Relaxed structures: P3121 Se(10-10) on Fm-3m SrO(100)

6 cells of Se(10-10) on 10 of SrO(100), with [2-42-3] along [010]; the film is strained by +3.2% and −1.3% in the plane and +0.5% along its normal. The learned potential PET-MAD placed the film on the substrate, for up to three pairs of terminations. DFT then relaxed up to 6 Å on each side of the interface, with the rest of the substrate held and the rest of the film rigid, and the same atoms of each slab alone.

The interface (O70Se108Sr70), relaxed in r2SCAN+rVV10:
248
Lattice="-7.2816 7.2816 0 -10.9224 -7.2816 0 0 0 53.76" pbc="T T F"
Sr -10.923 -3.641 7.44
Sr -7.282 -3.641 7.44
Sr -14.564 0 7.44
Sr -10.923 0 7.44
Sr -7.282 0 7.44
Sr -3.641 0 7.44
Sr 0 0 7.44
Sr -10.923 3.641 7.44
Sr -7.282 3.641 7.44
Sr -3.641 3.641 7.44
O -9.103 -5.466 7.511
O -12.744 -1.825 7.511
O -9.103 -1.825 7.511
O -5.462 -1.825 7.511
O -12.744 1.816 7.511
O -9.103 1.816 7.511
O -5.462 1.816 7.511
O -1.821 1.816 7.511
O -9.103 5.457 7.511
O -5.462 5.457 7.511
Sr -12.742 -5.46 9.99
Sr -9.102 -5.46 9.99
O -10.924 -3.639 9.991
O -7.283 -3.639 9.991
Sr -16.383 -1.819 9.99
Sr -12.742 -1.819 9.99
Sr -9.102 -1.819 9.99
Sr -5.461 -1.819 9.99
O -14.565 0.001 9.991
O -10.924 0.001 9.991
O -7.283 0.001 9.991
O -3.642 0.001 9.991
O -0.001 0.001 9.991
Sr -12.742 1.822 9.99
Sr -9.102 1.822 9.99
Sr -5.461 1.822 9.99
O -10.924 3.642 9.991
O -7.283 3.642 9.991
O -3.642 3.642 9.991
Sr -9.102 5.463 9.99
O -9.102 -5.461 12.571
Sr -10.922 -3.641 12.571
Sr -7.282 -3.641 12.571
O -12.743 -1.82 12.571
O -9.102 -1.82 12.571
O -5.461 -1.82 12.571
Sr -14.563 0 12.571
Sr -10.922 0 12.571
Sr -7.282 0 12.571
Sr -3.641 0 12.571
Sr 0 0 12.571
O -12.743 1.82 12.571
O -9.102 1.82 12.571
O -5.461 1.82 12.571
O -1.82 1.82 12.571
Sr -10.922 3.641 12.571
Sr -7.282 3.641 12.571
Sr -3.641 3.641 12.571
O -9.102 5.461 12.571
O -5.461 5.461 12.571
Sr -9.102 -5.461 15.146
O -10.922 -3.641 15.146
O -7.282 -3.641 15.146
Sr -12.743 -1.82 15.146
Sr -9.102 -1.82 15.146
Sr -5.461 -1.82 15.146
O -14.563 0 15.146
O -10.922 0 15.146
O -7.282 0 15.146
O -3.641 0 15.146
O 0 0 15.146
Sr -12.743 1.82 15.146
Sr -9.102 1.82 15.146
Sr -5.461 1.82 15.146
Sr -1.82 1.82 15.146
O -10.922 3.641 15.146
O -7.282 3.641 15.146
O -3.641 3.641 15.146
Sr -9.102 5.461 15.146
Sr -5.461 5.461 15.146
O -9.102 -5.461 17.72
Sr -10.922 -3.641 17.72
Sr -7.282 -3.641 17.72
O -12.743 -1.82 17.72
O -9.102 -1.82 17.72
O -5.461 -1.82 17.72
Sr -14.563 0 17.72
Sr -10.922 0 17.72
Sr -7.282 0 17.72
Sr -3.641 0 17.72
Sr 0 0 17.72
O -12.743 1.82 17.72
O -9.102 1.82 17.72
O -5.461 1.82 17.72
O -1.82 1.82 17.72
Sr -10.922 3.641 17.72
Sr -7.282 3.641 17.72
Sr -3.641 3.641 17.72
O -9.102 5.461 17.72
O -5.461 5.461 17.72
Sr -5.471 5.446 20.249
Sr -12.727 -5.472 20.287
Sr -9.117 -5.459 20.274
O -14.548 -3.654 20.282
O -10.918 -3.641 20.316
Sr -12.731 -1.827 20.266
Sr -9.091 -1.829 20.324
Sr -5.453 -1.828 20.317
O -14.565 -0.004 20.267
O -10.917 0.002 20.304
O -3.654 -0.025 20.346
Sr -12.751 1.827 20.299
Sr -9.089 1.817 20.277
Sr -5.444 1.802 20.309
O -10.933 3.643 20.339
O -7.277 3.623 20.299
Sr -9.1 5.46 20.306
O -7.278 7.275 20.295
O -7.264 -3.622 20.353
O -7.261 -0.026 20.36
O -9.104 -5.485 22.719
O -12.739 -1.808 22.733
O -9.087 1.808 22.742
O -5.448 5.43 22.692
O -9.106 5.463 22.749
O -12.709 -5.468 22.752
Sr -14.519 -3.612 22.808
O -9.098 -1.833 22.8
Sr -14.641 -0.045 22.763
Sr -10.979 -0.012 22.831
O -12.771 1.82 22.761
O -5.436 1.78 22.773
Sr -10.931 -3.66 22.902
Sr -7.356 0.108 22.927
Sr -10.793 3.545 22.894
Sr -7.202 3.663 22.865
Sr -7.255 7.253 22.872
Sr -7.366 -3.764 22.951
O -5.453 -1.918 23.007
Sr -3.521 0.086 22.96
Se -5.355 -1.808 24.945
Se -13.042 0.204 25.391
Se -9.232 -0.812 25.465
Se -4.459 3.13 25.796
Se -8.359 4.091 25.846
Se -11.094 -5.299 25.923
Se -17.214 -0.07 26.17
Se -11.667 3.533 26.152
Se -8.268 -2.833 26.299
Se -3.5 1.026 26.399
Se -7.268 2.006 26.641
Se -12.677 -1.718 26.722
Se -13.335 2.054 26.913
Se -5.263 -0.226 27.301
Se -9.188 0.762 27.289
Se -7.926 5.862 27.334
Se -10.07 -3.848 27.468
Se -14.762 -2.565 27.464
Se -12.975 -4.865 29.368
Se -7.539 -1.252 29.396
Se -11.817 -0.004 29.412
Se -15.926 1.159 29.405
Se -6.315 3.617 29.395
Se -10.567 4.864 29.354
Se -6.523 -3.235 30.222
Se -1.073 0.434 30.234
Se -9.581 2.859 30.181
Se -10.797 -1.977 30.278
Se -14.977 -0.815 30.319
Se -5.324 1.65 30.293
Se -8.395 -4.444 31.083
Se -12.643 -3.231 31.083
Se -2.934 -0.803 31.083
Se -7.182 0.41 31.083
Se -11.429 1.624 31.083
Se -5.968 5.264 31.083
Se -10.912 -5.449 33.115
Se -5.451 -1.808 33.115
Se -9.698 -0.594 33.115
Se -13.946 0.619 33.115
Se -4.237 3.047 33.115
Se -8.485 4.26 33.115
Se -8.718 -2.587 33.952
Se -12.966 -1.373 33.952
Se -17.213 -0.16 33.952
Se -3.257 1.054 33.952
Se -7.504 2.268 33.952
Se -11.752 3.481 33.952
Se -10.519 -3.838 34.835
Se -14.766 -2.624 34.835
Se -5.058 -0.197 34.835
Se -9.305 1.017 34.835
Se -13.553 2.23 34.835
Se -8.092 5.871 34.835
Se -13.036 -4.842 36.867
Se -7.574 -1.201 36.867
Se -11.822 0.013 36.867
Se -16.07 1.226 36.867
Se -6.361 3.653 36.867
Se -10.608 4.867 36.867
Se -6.594 -3.193 37.704
Se -10.842 -1.98 37.704
Se -15.089 -0.766 37.704
Se -1.133 0.447 37.704
Se -5.381 1.661 37.704
Se -9.628 2.875 37.704
Se -8.395 -4.444 38.587
Se -12.643 -3.231 38.587
Se -2.934 -0.803 38.587
Se -7.182 0.41 38.587
Se -11.429 1.624 38.587
Se -5.968 5.264 38.587
Se -10.912 -5.449 40.619
Se -5.451 -1.808 40.619
Se -9.698 -0.594 40.619
Se -13.946 0.619 40.619
Se -4.237 3.047 40.619
Se -8.485 4.26 40.619
Se -8.718 -2.587 41.456
Se -12.966 -1.373 41.456
Se -17.213 -0.16 41.456
Se -3.257 1.054 41.456
Se -7.504 2.268 41.456
Se -11.752 3.481 41.456
Se -10.543 -3.829 42.314
Se -14.791 -2.616 42.314
Se -5.082 -0.189 42.314
Se -9.329 1.025 42.314
Se -13.577 2.239 42.314
Se -8.116 5.879 42.314
Se -13.158 -4.855 44.463
Se -7.697 -1.215 44.463
Se -11.944 -0.001 44.463
Se -16.192 1.213 44.463
Se -6.483 3.64 44.463
Se -10.731 4.853 44.463
Se -6.732 -3.173 45.394
Se -10.979 -1.959 45.394
Se -15.227 -0.746 45.394
Se -1.271 0.468 45.394
Se -5.518 1.682 45.394
Se -9.766 2.895 45.394
Se -8.549 -4.445 46.156
Se -12.797 -3.231 46.156
Se -3.088 -0.804 46.156
Se -7.336 0.41 46.156
Se -11.583 1.623 46.156
Se -6.122 5.264 46.156

The strained slab of P3121 Se(10-10) alone (Se108), relaxed in r2SCAN+rVV10:
108
Lattice="-7.2816 7.2816 0 -10.9224 -7.2816 0 0 0 34.56" pbc="T T F"
Se -10.624 -5.589 7.011
Se -5.164 -1.952 7.008
Se -9.411 -0.736 7.01
Se -13.659 0.476 7.008
Se -3.951 2.902 7.009
Se -8.197 4.117 7.012
Se -8.461 -2.726 7.85
Se -12.711 -1.515 7.848
Se -3.003 0.911 7.847
Se -7.248 2.127 7.849
Se -11.497 3.339 7.848
Se -16.957 -0.298 7.85
Se -10.313 -3.971 8.71
Se -14.563 -2.761 8.707
Se -4.854 -0.335 8.707
Se -9.1 0.881 8.708
Se -13.349 2.093 8.707
Se -7.886 5.736 8.709
Se -12.918 -4.976 10.818
Se -7.456 -1.336 10.818
Se -11.704 -0.122 10.818
Se -15.951 1.091 10.818
Se -6.243 3.519 10.818
Se -10.49 4.733 10.818
Se -6.461 -3.326 11.662
Se -10.709 -2.112 11.662
Se -14.956 -0.899 11.662
Se -1 0.315 11.662
Se -5.248 1.529 11.662
Se -9.495 2.743 11.662
Se -8.318 -4.56 12.524
Se -12.566 -3.346 12.524
Se -2.857 -0.919 12.524
Se -7.104 0.295 12.524
Se -11.352 1.508 12.524
Se -5.891 5.149 12.524
Se -10.835 -5.564 14.556
Se -5.373 -1.923 14.556
Se -9.621 -0.709 14.556
Se -13.869 0.504 14.556
Se -4.16 2.931 14.556
Se -8.408 4.145 14.556
Se -8.641 -2.702 15.393
Se -12.888 -1.488 15.393
Se -17.136 -0.275 15.393
Se -3.18 0.939 15.393
Se -7.427 2.152 15.393
Se -11.675 3.366 15.393
Se -10.442 -3.953 16.276
Se -14.689 -2.739 16.276
Se -4.981 -0.312 16.276
Se -9.228 0.902 16.276
Se -13.476 2.115 16.276
Se -8.015 5.756 16.276
Se -12.958 -4.957 18.309
Se -7.497 -1.316 18.309
Se -11.745 -0.103 18.309
Se -15.992 1.111 18.309
Se -6.284 3.538 18.309
Se -10.531 4.752 18.309
Se -6.517 -3.309 19.145
Se -10.765 -2.095 19.145
Se -15.012 -0.882 19.145
Se -1.056 0.332 19.145
Se -5.303 1.546 19.145
Se -9.551 2.759 19.145
Se -8.318 -4.56 20.028
Se -12.566 -3.346 20.028
Se -2.857 -0.919 20.028
Se -7.104 0.295 20.028
Se -11.352 1.508 20.028
Se -5.891 5.149 20.028
Se -10.835 -5.564 22.061
Se -5.373 -1.923 22.061
Se -9.621 -0.709 22.061
Se -13.869 0.504 22.061
Se -4.16 2.931 22.061
Se -8.408 4.145 22.061
Se -8.641 -2.702 22.898
Se -12.888 -1.488 22.898
Se -17.136 -0.275 22.898
Se -3.18 0.939 22.898
Se -7.427 2.152 22.898
Se -11.675 3.366 22.898
Se -10.466 -3.945 23.756
Se -14.713 -2.731 23.756
Se -5.005 -0.304 23.756
Se -9.252 0.91 23.756
Se -13.5 2.123 23.756
Se -8.039 5.764 23.756
Se -13.081 -4.971 25.905
Se -7.62 -1.33 25.905
Se -11.867 -0.116 25.905
Se -16.115 1.097 25.905
Se -6.406 3.524 25.905
Se -10.654 4.738 25.905
Se -6.655 -3.288 26.835
Se -10.902 -2.074 26.835
Se -15.15 -0.861 26.835
Se -1.194 0.353 26.835
Se -5.441 1.566 26.835
Se -9.689 2.78 26.835
Se -8.472 -4.56 27.597
Se -12.72 -3.347 27.597
Se -3.011 -0.919 27.597
Se -7.258 0.294 27.597
Se -11.506 1.508 27.597
Se -6.045 5.149 27.597
